Relaxed crystal structures

Ba3PbS4 (Pmmm), relaxed in r2SCAN+rVV10:
{"group": "Pmmm", "cell": {"a": 4.444, "b": 6.283, "c": 8.888}, "sites": [["Ba", "1a", 0, 0, 0], ["Ba", "2t", 0.5, 0.5, 0.2553], ["Pb", "1c", 0, 0, 0.5], ["S", "1e", 0, 0.5, 0], ["S", "1g", 0, 0.5, 0.5], ["S", "2s", 0.5, 0, 0.26]]}

Mg3CdS4 (Pmmm), relaxed in r2SCAN+rVV10:
{"group": "Pmmm", "cell": {"a": 3.718, "b": 5.258, "c": 7.451}, "sites": [["Mg", "1a", 0, 0, 0], ["Mg", "2t", 0.5, 0.5, 0.2466], ["Cd", "1c", 0, 0, 0.5], ["S", "1e", 0, 0.5, 0], ["S", "1g", 0, 0.5, 0.5], ["S", "2s", 0.5, 0, 0.2395]]}

Mg3GeS4 (Cmmm), relaxed in r2SCAN+rVV10:
{"group": "Cmmm", "cell": {"a": 10.515, "b": 7.438, "c": 3.718}, "sites": [["Ge", "2a", 0, 0, 0], ["Mg", "2b", 0.5, 0, 0], ["Mg", "4f", 0.25, 0.25, 0.5], ["S", "4g", 0.2538, 0, 0], ["S", "4j", 0, 0.258, 0.5]]}

Mg3ZnS4 (Cmmm), relaxed in r2SCAN+rVV10:
{"group": "Cmmm", "cell": {"a": 10.323, "b": 7.283, "c": 3.644}, "sites": [["Zn", "2a", 0, 0, 0], ["Mg", "2b", 0.5, 0, 0], ["Mg", "4f", 0.25, 0.25, 0.5], ["S", "4g", 0.2489, 0, 0], ["S", "4j", 0, 0.2442, 0.5]]}
